Relaxed structures: P21/m Ta2Se3(10-1) on Fm-3m Cs2PtCl6(100)

3 cells of Ta2Se3(10-1) on 2 of Cs2PtCl6(100), with [010] along [001]; the film is strained by +2.4% and −0.9% in the plane and −0.6% along its normal. The learned potential PET-MAD placed the film on the substrate, for up to three pairs of terminations. DFT then relaxed up to 6 Å on each side of the interface, with the rest of the substrate held and the rest of the film rigid, and the same atoms of each slab alone.

The interface (48 Cl, 16 Cs, 8 Pt, 36 Se and 24 Ta atoms), relaxed in r2SCAN+rVV10:
132
Lattice="7.1792 7.1792 0 -7.1792 7.1792 0 0 0 46.08" pbc="T T F"
Cl -3.593 10.762 6.984
Cl 3.586 10.762 6.984
Cs -3.595 7.176 7.096
Cs 3.584 7.176 7.096
Cl -1.928 1.936 9.346
Cl -1.93 5.236 9.344
Cl 1.926 5.231 9.346
Cl -1.928 9.115 9.346
Pt -3.589 10.765 9.335
Pt 3.59 10.765 9.335
Cl -1.93 12.415 9.344
Cl 1.926 12.41 9.346
Cl 1.931 1.933 9.352
Cl 1.931 9.113 9.352
Cl -3.587 3.588 11.67
Cl -3.587 10.767 11.67
Cs 0.002 3.587 11.893
Cs -3.588 7.175 11.949
Cs 3.591 7.175 11.949
Cs 0.002 10.766 11.893
Cl -0.002 7.177 12.147
Cl 7.177 7.177 12.147
Pt 0 0 14.486
Cl -1.654 1.654 14.486
Cl 1.654 1.654 14.486
Cl -5.525 5.525 14.486
Cl -1.654 5.526 14.486
Cl 1.654 5.526 14.486
Cl 5.526 5.526 14.486
Pt 0 7.179 14.486
Cl -1.654 8.833 14.486
Cl 1.654 8.833 14.486
Cl 0 0 16.825
Cl 0 7.179 16.825
Cs 0 3.59 17.025
Cs -3.59 7.179 17.025
Cs 3.59 7.179 17.025
Cs 0 10.769 17.025
Cl -3.59 3.59 17.224
Cl 3.59 3.59 17.224
Cl -1.936 1.936 19.563
Cl 1.936 1.936 19.563
Pt -3.59 3.59 19.563
Pt 3.59 3.59 19.563
Cl -5.243 5.243 19.563
Cl -1.936 5.243 19.563
Cl 1.936 5.243 19.563
Cl 5.243 5.243 19.563
Cl -1.936 9.115 19.563
Cl 1.936 9.115 19.563
Cl -3.592 3.59 21.899
Cl 3.586 3.589 21.899
Cs 0.01 3.628 22.077
Cs -3.569 7.16 22.102
Cs 3.531 7.194 22.095
Cs -0.01 10.749 22.07
Cl 0.001 14.341 22.136
Cl 0.01 7.207 22.456
Cl 5.453 5.553 24.447
Cl 5.491 8.824 24.433
Pt 7.142 7.167 24.474
Cl -5.515 8.771 24.478
Cl 1.603 12.683 24.527
Cl -1.678 5.58 24.728
Cl -1.744 8.844 24.688
Cl 1.673 5.655 24.811
Pt -0.038 7.248 24.784
Cl 1.599 8.915 24.785
Cs 0.012 3.42 26.68
Cl 7.087 7.176 26.808
Cs -0.245 10.928 26.822
Cl -0.128 7.271 27.154
Se -5.585 8.623 29.626
Se -3.266 10.904 29.597
Se 2.851 7.291 29.695
Se -1.936 2.477 29.817
Se 0.479 4.894 29.784
Se -0.735 13.322 29.892
Se -4.554 5.166 30.14
Se -2.206 7.538 30.158
Se 0.16 9.95 30.198
Ta -2.028 5.016 30.637
Ta 0.316 7.423 30.609
Ta 2.711 9.811 30.634
Ta 2.671 5.133 31.334
Ta 0.361 2.786 31.41
Ta 4.833 7.384 31.366
Ta -6.04 7.032 31.532
Ta -3.936 9.216 31.549
Ta -1.707 11.54 31.47
Ta -3.962 4.537 32.648
Ta -1.557 6.928 32.642
Ta 0.799 9.321 32.659
Se -0.51 1.031 33.038
Se -1.4 4.377 32.999
Se 0.984 6.776 32.973
Se 3.352 9.159 32.987
Se 1.94 3.492 33.208
Se 4.276 5.79 33.201
Se -1.82 9.569 33.315
Se 0.607 11.953 33.291
Se -4.172 7.172 33.35
Se -3.863 4.446 35.661
Se -1.47 6.839 35.661
Se 0.923 9.232 35.661
Se -0.419 3.392 35.752
Se 1.974 5.785 35.752
Se 4.367 8.179 35.752
Se -6.683 7.267 35.972
Se -4.29 9.66 35.972
Se -1.897 12.053 35.972
Ta -4.109 7.086 36.272
Ta -1.716 9.479 36.272
Ta 0.677 11.872 36.272
Ta -1.776 4.751 37.407
Ta 0.617 7.144 37.407
Ta 3.01 9.537 37.407
Ta -1.18 1.757 37.543
Ta 1.213 4.15 37.543
Ta 3.606 6.543 37.543
Ta -6.019 6.607 38.299
Ta -3.626 9 38.299
Ta -1.233 11.393 38.299
Se -3.506 6.484 38.79
Se -1.113 8.877 38.79
Se 1.281 11.27 38.79
Se 1.008 1.968 39.093
Se 3.401 4.361 39.093
Se 5.794 6.754 39.093
Se -2.53 3.116 39.234
Se -0.137 5.509 39.234
Se 2.256 7.902 39.234

The strained slab of P21/m Ta2Se3(10-1) alone (36 Se and 24 Ta atoms), relaxed in r2SCAN+rVV10:
60
Lattice="7.1792 7.1792 0 -7.1792 7.1792 0 0 0 23.04" pbc="T T F"
Se -5.634 8.625 6.67
Se -3.298 10.901 6.652
Se 0.431 4.902 6.78
Se 2.803 7.288 6.781
Se -1.975 2.479 6.877
Se -0.774 13.32 6.92
Se -4.589 5.17 7.221
Se -2.239 7.536 7.215
Se 0.131 9.941 7.221
Ta -2.062 5.01 7.699
Ta 0.276 7.416 7.7
Ta 2.676 9.819 7.703
Ta 2.624 5.114 8.384
Ta 4.816 7.387 8.426
Ta 0.322 2.793 8.451
Ta -1.739 11.547 8.514
Ta -6.09 7.037 8.582
Ta -3.99 9.223 8.598
Ta -4 4.533 9.718
Ta -1.595 6.93 9.707
Ta 0.757 9.328 9.718
Se -0.548 1.043 10.097
Se -1.436 4.377 10.062
Se 0.945 6.782 10.057
Se 3.311 9.158 10.055
Se 4.234 5.79 10.249
Se 1.892 3.494 10.263
Se 0.566 11.958 10.345
Se -4.218 7.177 10.402
Se -1.864 9.575 10.365
Se -3.904 4.448 12.72
Se -1.511 6.841 12.72
Se 0.882 9.234 12.72
Se -0.46 3.395 12.811
Se 1.933 5.788 12.811
Se 4.326 8.181 12.811
Se -6.723 7.269 13.03
Se -4.33 9.662 13.03
Se -1.937 12.055 13.03
Ta -4.149 7.088 13.33
Ta -1.756 9.481 13.33
Ta 0.637 11.874 13.33
Ta -1.817 4.753 14.466
Ta 0.576 7.147 14.466
Ta 2.969 9.54 14.466
Ta -1.221 1.76 14.602
Ta 1.172 4.153 14.602
Ta 3.565 6.546 14.602
Ta -6.059 6.609 15.358
Ta -3.666 9.003 15.358
Ta -1.273 11.396 15.358
Se -3.546 6.486 15.848
Se -1.153 8.879 15.848
Se 1.24 11.273 15.848
Se 0.968 1.97 16.152
Se 3.361 4.363 16.152
Se 5.754 6.756 16.152
Se -2.571 3.119 16.293
Se -0.178 5.512 16.293
Se 2.215 7.905 16.293
